Relaxed structures from a DFT study of these cases:
- an O vacancy near the interface of amorphous Al2O3 on amorphous SiO2
- an O vacancy with added 2 H near the interface of amorphous Al2O3 on amorphous SiO2

They can include metastable forms and reference structures, such as a clean host or a free molecule. Learned potentials proposed many of the starting structures, and made any amorphous part.

A periodic cell (Al52H2O147Si35, charge +1, net moment 1 μB), relaxed in r2SCAN:
236
Lattice="11 0 0 0 11 0 0 0 24.3453" pbc="T T T"
Al 2.406 8.399 0.028
Al 5.377 0.998 0.121
Al 2.526 2.911 0.129
O 2.896 6.347 0.185
Si 7.148 7.414 0.238
O 1.075 1.955 0.37
Si 8.927 5.153 0.408
O 4.211 8.702 0.35
O 4.1 2.16 0.502
Al 6.03 4.815 0.578
O 2.393 10.291 0.588
Al 0.892 0.215 0.743
Al 10.545 2.808 0.841
O 7.681 4.345 1.144
O 9.476 1.533 1.183
O 6.094 6.543 1.178
Al 9.872 7.761 1.212
O 8.113 8.308 1.24
O 9.566 6.039 1.649
Al 3.848 10.013 1.591
O 5.156 0.189 1.734
O 1.89 7.996 1.688
O 2.671 3.713 1.76
Al 2.412 6.315 1.919
O 5.468 4.111 2.079
Al 4.203 2.949 2.165
O 10.946 3.541 2.404
O 0.635 10.864 2.498
Al 8.528 1.258 2.559
O 10.538 8.523 2.589
Al 7.436 9.084 2.819
O 7.514 10.829 2.783
Al 5.463 6.77 2.91
Al 1.276 9.192 2.857
Al 7.16 4.102 2.992
Al 10.347 5.147 2.987
O 1.22 5.541 2.953
O 5.828 8.458 2.974
O 7.11 2.265 3.107
Al 5.951 0.856 3.245
Al 1.551 3.689 3.18
O 3.716 6.433 3.175
O 3.086 9.877 3.171
O 4.44 1.994 3.627
O 8.788 4.368 3.698
Al 0.341 0.885 3.903
O 1.685 2 3.885
O 6.397 5.61 3.94
O 9.613 1.341 3.97
O 8.411 8.373 4.08
O 10.194 6.253 4.338
Al 10.222 7.984 4.312
O 2.782 4.073 4.445
O 0.999 8.556 4.503
Al 3.879 10.3 4.667
O 5.567 10.844 4.688
Al 3.05 5.764 4.76
Al 3.182 2.346 4.972
Al 9.151 5.168 5.343
Al 9.413 2.358 5.407
O 10.894 3.268 5.438
O 0.277 10.902 5.444
O 3.024 0.55 5.605
O 3.579 8.823 5.622
O 4.421 5.736 5.826
Al 6.247 5.941 5.759
Al 7.919 8.21 5.789
O 8.043 6.384 6.036
Al 1.887 8.336 5.958
O 8.372 3.629 6.068
O 2.001 6.593 6.108
O 7.994 10.037 6.099
Al 6.53 0.038 6.213
O 6.138 7.733 6.17
O 9.865 8.348 6.169
Al 9.726 10.411 6.394
Al 1.616 0.165 6.577
O 9.488 1.21 6.738
O 6.546 1.654 6.695
O 3.558 2.993 6.689
O 10.321 5.434 6.733
Al 4.757 8.532 6.872
Al 0.008 3.884 7.043
O 6.111 4.617 7.051
Al 7.11 3.175 7.177
Al 4.344 4.598 7.281
O 5.651 10 7.286
O 1.719 9.524 7.352
Al 9.804 6.868 7.583
O 1.251 1.456 7.701
O 1.572 4.221 7.708
Al 1.827 5.948 7.81
H 3.913 1.363 8.078
O 10.149 10.442 8.151
Al 10.504 1.289 8.309
Al 2.541 2.779 8.267
O 3.529 5.928 8.337
O 10.134 3.081 8.4
O 0.453 6.961 8.449
O 8.732 8.063 8.469
O 4.039 8.774 8.539
O 8.725 5.668 8.774
O 7.35 3.309 8.994
O 4.266 3.7 9.022
Al 2.453 9.397 9.005
Al 5.702 9.557 8.997
H 7.418 10.249 9.003
Al 8.949 9.647 9.123
Al 8.992 4.027 9.362
Al 7.755 6.964 9.443
O 6.283 7.998 9.689
O 5.264 0.071 9.802
Al 5.851 3.754 9.853
O 1.932 2.719 9.964
O 2.522 10.882 9.968
Al 3.704 5.375 10.131
O 10.828 0.958 10.162
O 1.756 5.464 10.198
Al 0.682 6.892 10.226
O 1.902 8.235 10.288
O 5.655 5.386 10.397
O 8.221 1.157 10.68
Al 6.524 0.915 10.764
Al 1.582 1.232 10.832
O 9.354 9.844 10.776
O 9.735 4.136 10.931
Si 9.581 0.388 11.124
O 4.01 6.896 11.144
O 5.887 2.562 11.211
O 7.792 6.768 11.181
O 10.322 7.299 11.164
Al 4.034 10.824 11.157
Al 1.522 3.956 11.292
Al 5.873 7.03 11.278
Si 2.912 7.991 11.627
O 3.325 4.181 11.717
O 3.686 9.323 11.904
O 5.738 0.033 12.077
O 3.095 0.991 12.1
O 0.89 2.315 12.197
Si 9.077 7.135 12.164
O 7.576 4.088 12.35
Si 9.182 4.346 12.44
O 0.877 4.928 12.619
O 9.986 0.664 12.653
Si 6.404 3.109 12.742
O 1.933 7.378 12.731
O 6.033 7.865 12.812
O 9.307 5.817 13.068
O 8.604 8.325 13.149
Si 10.703 1.984 13.302
Si 3.649 4.089 13.331
O 9.718 3.229 13.443
O 5.261 3.979 13.454
Si 6.063 0.335 13.644
O 6.841 1.782 13.566
Si 1.57 6.007 13.572
Si 3.207 1.147 13.746
Si 7.115 8.486 13.831
O 3.054 2.735 14.015
O 3.005 5.37 14.077
O 6.906 10.095 14.174
O 4.626 0.603 14.313
O 2.1 0.22 14.444
O 0.595 6.468 14.744
O 0.054 1.645 14.825
O 7.083 7.771 15.271
Si 1.019 0.61 15.598
Si 10.937 6.539 16.206
O 0.252 10.333 16.161
O 9.766 5.44 16.438
O 10.281 7.998 16.47
O 1.78 1.345 16.788
Si 6.868 7.865 16.87
O 5.384 7.321 17.208
O 1.13 6.293 17.251
Si 10.667 9.334 17.292
O 7.087 9.438 17.327
O 8.137 1.204 17.615
O 1.71 3.763 17.649
O 7.776 6.737 17.587
Si 8.824 5.528 17.768
O 3.192 8.343 17.913
O 8.175 4.027 17.968
Si 1.853 2.238 18.114
O 9.443 10.008 18.076
Si 7.957 10.61 18.103
Si 1.86 5.257 18.233
O 3.417 5.709 18.244
Si 4.212 7.132 18.273
O 0.697 8.963 18.462
Si 7.995 2.535 18.607
O 3.291 1.997 18.821
O 9.754 6.07 18.986
Si 2.196 8.996 18.998
O 0.735 1.743 19.202
O 6.51 2.303 19.246
O 2.602 10.518 19.252
O 7.283 10.787 19.578
O 1.124 5.247 19.687
O 4.729 7.274 19.821
Si 3.321 0.792 19.907
O 9.045 2.438 19.863
O 4.822 0.411 20.227
Si 6.323 0.967 20.169
Si 10.684 5.743 20.273
O 2.347 8.111 20.347
Si 0.795 1.401 20.805
Si 3.684 7.519 21.045
O 9.746 4.709 21.078
O 2.384 1.243 21.176
Si 9.581 3.142 21.237
O 10.983 0.094 21.273
O 0.009 6.845 21.373
O 0.066 2.597 21.605
O 6.616 1.358 21.681
O 3.399 6.191 21.907
O 4.32 8.625 22.039
O 9.915 8.97 22.137
O 8.558 2.862 22.456
Si 10.114 10.514 22.53
Si 0.025 7.875 22.601
O 8.69 0.245 22.715
Si 7.724 1.526 22.828
O 1.531 8.37 22.913
O 2.509 4.07 23.24
Si 3.451 5.365 23.29
Si 5.072 9.146 23.336
O 5.14 10.718 23.366
O 6.487 8.363 23.5
O 4.979 4.908 23.605
O 8.021 6.223 23.876
O 10.515 7.342 24.045
O 10.841 10.519 23.959
O 6.908 1.729 24.208
O 10.042 4.178 24.223

A periodic cell (Al52H2O147Si35), relaxed in r2SCAN:
236
Lattice="11 0 0 0 11 0 0 0 24.3453" pbc="T T T"
Al 2.408 8.465 0.012
Al 5.386 0.999 0.116
Al 2.538 2.915 0.109
O 2.914 6.359 0.169
Si 7.163 7.427 0.238
O 1.079 1.966 0.34
O 4.217 8.719 0.33
Si 8.932 5.163 0.4
O 4.116 2.168 0.478
Al 6.042 4.831 0.578
O 2.421 10.332 0.574
Al 0.905 0.237 0.767
Al 10.552 2.824 0.827
O 7.689 4.349 1.124
O 9.487 1.537 1.151
O 6.11 6.555 1.176
Al 9.889 7.771 1.211
O 8.132 8.326 1.225
O 9.565 6.054 1.639
Al 3.869 10.018 1.597
O 5.177 0.193 1.72
O 2.683 3.716 1.724
O 1.899 8.039 1.659
Al 2.425 6.361 1.898
Al 4.213 2.966 2.146
O 5.482 4.123 2.072
O 10.953 3.562 2.373
Al 8.56 1.249 2.543
O 0.674 10.889 2.52
O 10.555 8.527 2.588
Al 7.46 9.082 2.828
O 7.536 10.826 2.771
O 1.209 5.572 2.867
Al 5.48 6.783 2.921
O 5.845 8.47 2.949
Al 1.291 9.208 2.867
Al 7.176 4.109 2.998
Al 10.347 5.156 2.975
O 7.14 2.263 3.097
Al 1.563 3.738 3.14
Al 5.967 0.863 3.243
O 3.724 6.48 3.157
O 3.107 9.874 3.164
O 4.46 2.012 3.595
O 8.8 4.385 3.666
O 9.647 1.318 3.945
O 1.67 2.083 3.896
O 6.41 5.614 3.941
Al 0.394 0.889 3.967
O 8.426 8.318 4.061
Al 10.25 7.955 4.316
O 2.812 4.145 4.376
O 10.259 6.22 4.369
O 1.013 8.565 4.494
Al 3.875 10.328 4.672
O 5.577 10.841 4.672
Al 3.077 5.823 4.763
Al 3.207 2.403 4.948
Al 9.33 2.348 5.356
O 10.733 3.383 5.379
Al 9.273 5.061 5.378
O 3.015 0.607 5.515
O 0.357 10.937 5.506
O 3.575 8.85 5.628
O 4.444 5.818 5.83
Al 6.303 5.922 5.771
Al 7.972 8.189 5.791
O 8.257 3.605 5.996
Al 1.865 8.407 5.983
O 8.141 6.35 6.064
O 1.993 6.641 6.087
O 9.897 8.362 6.139
O 8.009 10.015 6.061
Al 6.537 0.007 6.212
O 6.196 7.708 6.162
Al 9.762 10.41 6.348
O 3.581 3.067 6.608
Al 1.752 0.324 6.726
O 9.384 1.195 6.668
O 6.498 1.618 6.71
O 10.375 5.33 6.822
Al 4.769 8.479 6.844
Al 0.069 3.704 7.074
O 6.085 4.624 7.057
Al 7.048 3.15 7.162
Al 4.305 4.617 7.257
O 5.665 9.946 7.271
O 1.708 9.583 7.383
O 0.944 1.715 7.495
Al 9.745 6.768 7.579
O 1.608 4.184 7.714
Al 1.76 5.917 7.743
H 3.07 0.979 7.996
O 10.084 10.459 8.124
Al 2.603 2.65 8.212
Al 10.355 1.297 8.26
O 3.472 5.927 8.321
O 9.992 3.064 8.39
O 0.418 6.945 8.443
O 8.693 8.036 8.425
O 4.024 8.742 8.517
O 8.658 5.653 8.774
O 7.284 3.281 8.987
O 4.232 3.676 9.003
Al 2.445 9.377 9.006
Al 5.655 9.535 8.984
H 7.374 10.227 9.001
Al 8.906 9.624 9.075
Al 8.908 4.017 9.359
Al 7.714 6.964 9.431
O 6.247 7.982 9.7
O 5.198 0.022 9.821
Al 5.795 3.719 9.846
O 1.915 2.66 9.935
O 10.766 0.947 10.125
Al 3.659 5.349 10.088
O 2.432 10.783 10.081
O 1.731 5.422 10.222
Al 0.669 6.856 10.203
O 1.9 8.184 10.28
O 5.625 5.354 10.39
O 8.165 1.114 10.667
O 9.32 9.806 10.733
Al 6.468 0.874 10.755
Al 1.526 1.19 10.799
O 9.658 4.11 10.925
Si 9.536 0.351 11.085
O 3.985 6.849 11.149
O 5.859 2.531 11.217
O 7.772 6.745 11.17
O 10.313 7.26 11.158
Al 3.981 10.77 11.186
Al 1.518 3.899 11.265
Al 5.842 6.99 11.273
Si 2.887 7.945 11.626
O 3.305 4.12 11.722
O 3.668 9.264 11.951
O 3.105 0.976 12.128
Si 9.062 7.101 12.146
O 5.714 10.991 12.088
O 0.861 2.255 12.179
O 7.531 4.075 12.395
Si 9.141 4.315 12.441
O 9.939 0.621 12.621
O 0.856 4.849 12.621
Si 6.371 3.07 12.746
O 1.898 7.324 12.722
O 6.022 7.817 12.816
O 9.287 5.789 13.064
O 8.595 8.296 13.135
Si 10.664 1.935 13.268
Si 3.613 4.039 13.333
O 9.69 3.187 13.429
O 5.223 3.918 13.476
Si 6.049 0.301 13.645
O 6.829 1.746 13.567
Si 1.542 5.95 13.551
Si 3.204 1.117 13.761
Si 7.108 8.453 13.816
O 3.016 2.699 14.05
O 2.977 5.328 14.077
O 6.893 10.058 14.177
O 4.625 0.58 14.341
O 2.105 0.181 14.468
O 0.572 6.422 14.73
O 0.019 1.582 14.793
O 7.096 7.741 15.264
Si 0.999 0.584 15.584
Si 10.931 6.513 16.193
O 0.25 10.302 16.164
O 9.761 5.417 16.444
O 10.276 7.971 16.471
O 1.725 1.346 16.781
Si 6.87 7.85 16.855
O 1.131 6.282 17.238
O 5.381 7.318 17.192
Si 10.666 9.305 17.292
O 7.093 9.424 17.314
O 8.152 1.188 17.615
O 7.766 6.721 17.59
O 1.716 3.76 17.653
Si 8.822 5.52 17.772
O 3.197 8.352 17.908
O 8.178 4.017 17.978
Si 1.843 2.229 18.105
O 9.444 9.982 18.079
Si 7.962 10.591 18.094
Si 1.861 5.257 18.228
O 3.416 5.715 18.243
Si 4.215 7.136 18.264
O 0.697 8.94 18.465
Si 8.008 2.52 18.607
O 3.292 1.974 18.787
O 9.753 6.078 18.983
Si 2.196 8.988 18.999
O 0.74 1.746 19.212
O 6.521 2.287 19.242
O 2.59 10.511 19.268
O 7.282 10.765 19.565
O 1.123 5.251 19.68
O 4.744 7.281 19.807
Si 3.325 0.79 19.896
O 9.059 2.427 19.86
O 4.827 0.407 20.213
Si 6.332 0.95 20.163
Si 10.685 5.749 20.269
O 2.36 8.096 20.339
Si 0.813 1.415 20.817
Si 3.704 7.521 21.04
O 9.743 4.71 21.063
O 2.407 1.269 21.168
Si 9.587 3.144 21.233
O 0.023 0.104 21.305
O 0.01 6.849 21.37
O 0.076 2.612 21.604
O 6.641 1.332 21.671
O 3.425 6.192 21.896
O 4.34 8.636 22.021
O 9.934 8.983 22.134
O 8.555 2.867 22.44
Si 0.039 7.882 22.598
Si 10.144 10.518 22.555
O 8.722 0.257 22.721
Si 7.738 1.524 22.828
O 1.547 8.387 22.889
O 2.532 4.075 23.215
Si 3.469 5.373 23.288
Si 5.087 9.155 23.325
O 5.161 10.727 23.343
O 6.498 8.369 23.492
O 4.999 4.918 23.597
O 8.035 6.24 23.865
O 10.538 7.354 24.041
O 10.863 10.503 23.986
O 6.917 1.729 24.197
O 10.043 4.19 24.198

A periodic cell (Al52H2O147Si35, charge +4), relaxed in r2SCAN:
236
Lattice="11 0 0 0 11 0 0 0 24.3453" pbc="T T T"
Al 5.41 1.038 0.026
Al 2.484 2.838 0.061
Si 7.056 7.443 0.199
O 3.928 8.939 0.22
O 0.955 1.995 0.299
O 3.05 6.142 0.289
O 4.099 2.141 0.419
Si 8.877 5.238 0.369
Al 5.993 4.821 0.549
O 2.084 10.53 0.719
Al 10.528 2.901 0.846
Al 0.422 0.395 0.966
O 7.661 4.399 1.136
Al 9.858 7.856 1.066
O 6.038 6.554 1.167
O 8.069 8.337 1.159
O 9.684 1.436 1.293
Al 3.675 10.24 1.489
O 9.525 6.128 1.61
O 1.805 8.103 1.58
O 5.124 0.229 1.664
O 2.638 3.547 1.738
Al 2.413 6.458 1.851
Al 4.205 2.889 2.088
O 5.439 4.103 2.065
O 10.898 3.564 2.457
O 10.498 8.593 2.486
Al 8.533 1.198 2.566
O 0.475 0.005 2.738
O 7.476 10.797 2.709
O 1.247 5.556 2.841
Al 7.45 9.054 2.756
Al 1.217 9.351 2.785
Al 7.14 4.089 2.922
Al 10.379 5.229 2.875
Al 5.45 6.784 2.881
O 7.107 2.251 2.997
O 5.869 8.438 3.045
Al 1.577 3.708 3.115
O 3.044 9.972 3.106
Al 5.956 0.844 3.156
O 3.703 6.511 3.172
O 4.426 1.969 3.611
O 8.735 4.399 3.703
O 1.653 2.056 3.932
O 6.363 5.61 3.957
O 8.437 8.333 4.03
O 9.363 1.187 4.12
Al 0.182 1.092 4.18
Al 10.245 8.017 4.183
O 10.219 6.278 4.274
O 0.982 8.61 4.415
O 2.789 4.084 4.469
Al 3.873 10.374 4.564
Al 3.12 5.765 4.692
O 5.582 10.865 4.663
Al 3.147 2.342 4.931
Al 9.16 5.198 5.224
O 3.639 8.864 5.507
O 3.017 0.558 5.608
O 10.801 2.528 5.61
O 0.178 10.828 5.579
Al 9.085 1.934 5.684
Al 6.213 5.944 5.73
Al 7.946 8.171 5.711
Al 1.955 8.316 5.791
O 4.416 5.747 5.891
O 1.972 6.576 5.893
O 8.097 6.338 6.106
O 8.048 9.934 6.086
Al 6.66 10.998 6.072
O 7.095 1.689 6.223
O 6.192 7.732 6.167
O 9.868 8.245 6.18
O 8.687 3.647 6.293
Al 1.612 0.062 6.53
O 10.478 5.365 6.589
Al 9.78 10.123 6.605
Al 4.84 8.654 6.731
O 3.543 2.952 6.874
Al 10.701 3.636 6.915
Al 7.181 3.215 7.038
O 6.114 4.552 7.025
O 9.37 0.868 7.111
Al 4.283 4.592 7.32
O 1.778 9.411 7.25
O 5.76 10.12 7.299
Al 1.467 5.768 7.396
Al 9.695 6.773 7.442
O 1.291 4.027 7.567
O 1.281 1.21 7.813
Al 2.251 2.686 8.14
O 3.108 5.721 8.237
Al 10.556 1.053 8.406
O 0.356 6.88 8.353
O 4.064 8.768 8.387
O 10.419 10.093 8.37
O 10.151 2.897 8.495
O 8.73 7.988 8.518
O 8.809 5.601 8.734
Al 2.466 9.328 8.888
O 7.452 3.184 8.953
Al 5.553 9.583 8.96
O 4.522 4.016 9.195
H 7.758 2.291 9.368
Al 9.203 4.045 9.36
Al 7.671 6.849 9.406
Al 9.693 9.022 9.536
O 6.299 8.182 9.679
O 5.271 0.098 9.82
O 1.994 2.643 9.944
Al 6.065 4.021 9.938
Al 3.383 5.21 9.986
O 2.514 10.752 9.983
Al 0.753 6.815 10.052
O 2.041 8.061 10.124
O 10.791 0.855 10.228
O 6.455 5.675 10.188
O 8.08 1.174 10.344
O 1.57 5.305 10.293
Al 6.407 1.021 10.829
Al 1.597 1.146 10.832
O 10.432 7.713 10.879
O 9.092 9.912 10.891
O 9.642 4.087 11.006
O 4.137 6.636 10.967
Si 9.409 0.468 11.054
O 7.976 7.246 11.134
Al 5.954 7.203 11.188
Al 4.008 10.734 11.167
O 6.111 2.776 11.259
Al 1.496 3.833 11.396
Si 3.047 7.787 11.451
O 3.934 9.081 11.644
O 3.299 4.113 11.721
Si 9.262 7.364 12.027
O 5.676 0.141 12.132
O 3.031 0.838 12.145
O 0.823 2.235 12.171
Si 9.253 4.474 12.531
O 9.601 0.944 12.565
O 2.025 7.262 12.564
O 7.635 4.329 12.682
O 0.911 4.831 12.723
O 9.585 6.033 12.827
O 6.151 7.89 12.794
Si 6.491 3.244 12.878
Si 10.601 2.028 13.295
Si 3.632 4.071 13.342
O 8.798 8.405 13.329
O 5.242 4.009 13.487
O 6.868 1.845 13.607
O 9.83 3.406 13.555
Si 1.615 5.988 13.573
Si 6.046 0.428 13.703
Si 3.166 1.112 13.8
Si 7.038 8.549 13.926
O 3.017 2.709 13.979
O 3.044 5.374 14.088
H 9.377 8.357 14.123
O 6.908 10.154 14.16
O 4.613 0.635 14.374
O 2.083 0.186 14.505
O 10.948 1.492 14.738
O 0.626 6.589 14.667
O 7.138 7.787 15.293
Si 0.933 0.55 15.614
O 0.165 10.247 16.092
Si 10.968 6.499 16.163
O 9.782 5.4 16.293
O 10.259 7.947 16.404
O 1.601 1.323 16.811
Si 6.899 7.818 16.938
O 1.173 6.204 17.156
O 5.42 7.267 17.202
Si 10.667 9.26 17.287
O 7.129 9.388 17.347
O 7.824 6.652 17.528
O 8.203 1.128 17.606
O 1.659 3.694 17.7
Si 8.87 5.43 17.668
O 8.224 3.937 17.844
O 3.248 8.304 17.901
O 9.471 9.913 18.117
Si 8.001 10.56 18.145
Si 1.786 2.166 18.172
Si 1.892 5.206 18.209
O 3.448 5.644 18.16
Si 4.235 7.067 18.271
O 0.754 8.875 18.376
Si 8.04 2.483 18.574
O 3.26 1.898 18.773
O 9.835 5.961 18.847
Si 2.231 8.926 18.99
O 6.551 2.258 19.197
O 0.724 1.629 19.29
O 2.599 10.441 19.314
O 7.322 10.755 19.602
O 1.191 5.29 19.669
O 9.083 2.45 19.83
O 4.736 7.175 19.819
Si 3.336 0.739 19.912
O 4.853 0.386 20.187
Si 6.346 0.949 20.155
Si 10.719 5.745 20.193
O 2.338 7.99 20.298
Si 0.843 1.361 20.916
O 9.81 4.724 21.034
Si 3.684 7.465 21.038
O 2.45 1.237 21.2
Si 9.615 3.16 21.204
O 10.932 6.95 21.204
O 0.127 0.067 21.555
O 0.076 2.591 21.618
O 6.646 1.361 21.661
O 4.27 8.687 21.924
O 3.41 6.198 21.972
O 9.794 8.989 22.155
O 8.555 2.933 22.405
Si 10.93 7.873 22.504
Si 10.094 10.478 22.671
O 8.753 0.347 22.783
Si 7.746 1.594 22.798
O 1.411 8.452 22.832
O 2.528 4.009 23.185
Si 3.492 5.29 23.308
Si 4.932 9.219 23.259
O 5.108 10.786 23.266
O 5.041 4.807 23.514
O 6.302 8.391 23.538
O 7.932 6.259 23.832
O 10.457 7.245 23.93
O 6.957 1.767 24.203
O 9.979 4.221 24.231
O 10.662 10.289 24.193
Al 2.097 8.855 24.322

A periodic cell (Al52H2O147Si35, charge +4), relaxed in r2SCAN:
236
Lattice="11 0 0 0 11 0 0 0 24.3453" pbc="T T T"
Al 5.41 1.039 0.029
Al 2.486 2.829 0.059
Si 7.069 7.445 0.202
O 3.925 8.935 0.228
O 0.961 1.98 0.321
O 3.06 6.142 0.269
O 4.088 2.12 0.431
Si 8.909 5.258 0.372
Al 6.031 4.813 0.543
O 2.086 10.53 0.741
Al 10.542 2.902 0.861
Al 0.428 0.392 1.025
Al 9.885 7.906 1.047
O 7.697 4.415 1.151
O 6.051 6.553 1.167
O 8.081 8.341 1.163
O 9.713 1.439 1.351
Al 3.686 10.24 1.487
O 9.563 6.154 1.606
O 1.798 8.092 1.569
O 5.145 0.215 1.663
O 2.647 3.555 1.735
Al 2.432 6.457 1.832
Al 4.214 2.895 2.083
O 5.467 4.087 2.055
O 10.923 3.584 2.462
O 10.513 8.594 2.502
Al 8.558 1.194 2.616
O 7.501 10.791 2.733
Al 7.473 9.045 2.767
Al 1.237 9.336 2.793
O 0.503 10.994 2.79
Al 7.164 4.085 2.921
Al 10.408 5.247 2.868
O 1.286 5.567 2.864
Al 5.469 6.781 2.875
O 7.13 2.246 3.021
Al 5.968 0.846 3.142
Al 1.596 3.709 3.119
O 3.721 6.518 3.149
O 5.893 8.43 3.071
O 3.069 9.941 3.106
O 4.434 1.962 3.6
O 8.758 4.39 3.704
O 6.379 5.605 3.948
O 1.654 2.064 3.954
O 8.457 8.31 4.038
Al 0.208 1.072 4.232
O 9.386 1.169 4.173
Al 10.267 8.002 4.187
O 10.247 6.264 4.285
O 1.007 8.602 4.426
O 2.821 4.08 4.457
Al 3.899 10.347 4.559
O 5.601 10.858 4.641
Al 3.105 5.772 4.652
Al 3.163 2.333 4.928
Al 9.193 5.167 5.223
O 3.669 8.843 5.523
O 3.042 0.531 5.602
O 0.214 10.794 5.628
Al 9.11 1.893 5.746
O 10.84 2.457 5.697
Al 6.218 5.926 5.716
Al 7.976 8.134 5.72
Al 1.979 8.294 5.799
O 4.41 5.776 5.856
O 1.962 6.557 5.876
Al 6.711 10.978 6.009
O 8.119 6.302 6.096
O 8.081 9.901 6.085
O 7.127 1.664 6.247
O 6.223 7.707 6.221
O 9.897 8.21 6.182
O 8.728 3.621 6.31
Al 1.664 0.029 6.554
O 10.528 5.333 6.589
Al 9.814 10.072 6.626
Al 4.864 8.641 6.75
O 3.53 2.93 6.829
Al 10.714 3.602 6.969
O 6.083 4.512 6.965
Al 7.209 3.209 7.065
O 9.38 0.804 7.167
Al 4.245 4.599 7.251
O 1.853 9.379 7.285
O 5.778 10.139 7.252
Al 1.434 5.756 7.379
Al 9.711 6.731 7.441
O 1.306 4.01 7.623
O 1.351 1.16 7.862
Al 2.291 2.675 8.162
O 3.095 5.77 8.195
Al 10.617 0.995 8.411
O 0.354 6.868 8.368
O 10.477 10.029 8.38
O 10.161 2.828 8.539
O 8.711 7.962 8.474
O 4.167 8.829 8.459
H 5.765 0.858 8.625
O 8.843 5.557 8.685
O 7.42 3.189 8.887
Al 2.532 9.286 8.923
Al 5.712 9.616 8.934
O 4.421 3.975 9.108
Al 9.088 3.962 9.322
Al 7.693 6.788 9.349
O 5.83 0.398 9.474
Al 9.686 8.965 9.521
H 8.214 1.783 9.699
Al 6.048 4.05 9.684
O 6.381 8.288 9.773
Al 3.367 5.233 9.923
O 6.32 5.73 9.923
O 2.023 2.614 9.966
O 2.649 10.731 10.043
Al 0.718 6.809 10.083
O 2.05 8.043 10.149
O 10.857 0.753 10.253
O 1.573 5.298 10.314
O 8.207 1.339 10.58
O 10.366 7.727 10.848
O 8.962 9.951 10.751
Al 1.587 1.165 10.876
Al 6.439 1.234 10.979
O 9.534 4.034 10.971
O 4.121 6.607 10.96
Si 9.525 0.373 11.139
O 6 2.957 11.132
O 7.969 6.97 11.082
Al 6.002 7.152 11.155
Al 1.505 3.832 11.416
Si 2.987 7.667 11.519
Al 3.733 10.565 11.469
O 5.44 0.056 11.849
O 3.289 4.061 11.778
Si 9.192 7.33 12.049
O 3.76 8.965 11.96
O 0.769 2.255 12.139
O 2.804 0.755 12.313
Si 9.198 4.447 12.495
O 1.878 7.111 12.514
O 9.742 0.761 12.655
Si 6.409 3.298 12.746
O 7.564 4.368 12.689
O 0.881 4.708 12.8
O 9.625 5.973 12.786
O 6.124 7.782 12.759
O 6.804 1.689 13.033
O 8.701 8.397 13.138
Si 10.616 2.009 13.317
Si 3.583 4.036 13.398
Si 5.96 0.301 13.46
O 9.689 3.298 13.492
O 5.194 3.859 13.578
Si 1.54 5.909 13.625
Si 7.169 8.466 13.779
Si 3.094 1.11 13.94
O 6.874 10.108 13.883
O 2.937 2.697 14.069
O 3.013 5.359 14.117
O 4.635 0.661 14.242
O 0.592 6.55 14.713
O 2.166 0.16 14.792
O 0.067 1.561 14.756
O 7.103 7.851 15.232
Si 0.895 0.575 15.751
Si 10.927 6.514 16.206
O 0.06 10.3 16.162
O 9.757 5.395 16.325
O 10.25 7.946 16.518
Si 6.886 7.863 16.859
O 1.466 1.361 16.98
O 1.147 6.221 17.186
O 5.394 7.348 17.17
O 7.14 9.428 17.299
Si 10.631 9.275 17.358
O 7.774 6.671 17.479
O 8.205 1.15 17.665
Si 8.81 5.45 17.672
O 1.701 3.738 17.797
O 8.163 3.955 17.865
O 3.274 8.435 17.963
O 3.429 5.75 18.19
O 9.445 9.912 18.221
Si 7.981 10.565 18.162
Si 1.759 2.221 18.305
Si 1.886 5.272 18.257
Si 4.243 7.163 18.274
O 0.765 8.946 18.423
Si 8.023 2.509 18.622
O 3.239 1.899 18.862
O 9.756 5.966 18.875
Si 2.224 8.977 19.067
O 6.545 2.261 19.267
O 0.714 1.722 19.452
O 2.541 10.472 19.523
O 7.255 10.729 19.6
O 1.155 5.361 19.702
O 4.773 7.229 19.819
O 9.077 2.527 19.873
Si 3.312 0.782 20.041
Si 6.337 0.936 20.199
Si 10.674 5.807 20.2
O 4.829 0.422 20.295
O 2.345 7.959 20.315
Si 3.708 7.458 21.036
Si 0.845 1.434 21.068
O 9.83 4.789 21.108
O 10.852 7.069 21.151
O 2.461 1.346 21.331
Si 9.582 3.231 21.26
O 0.208 0.107 21.732
O 6.708 1.283 21.706
O 0 2.62 21.758
O 4.259 8.681 21.945
O 3.455 6.176 21.957
O 9.755 9.07 22.212
O 8.463 3.041 22.418
Si 10.888 7.924 22.493
Si 7.754 1.658 22.846
O 1.376 8.48 22.837
Si 10.113 10.523 22.783
O 8.852 0.493 22.925
O 2.538 4.002 23.186
Si 3.513 5.277 23.3
Si 4.934 9.215 23.269
O 5.104 10.783 23.28
O 5.055 4.784 23.525
O 6.308 8.395 23.548
O 7.934 6.255 23.836
O 10.424 7.246 23.901
O 6.933 1.821 24.233
O 10 4.222 24.245
Al 2.092 8.862 24.319
O 10.636 10.228 24.319
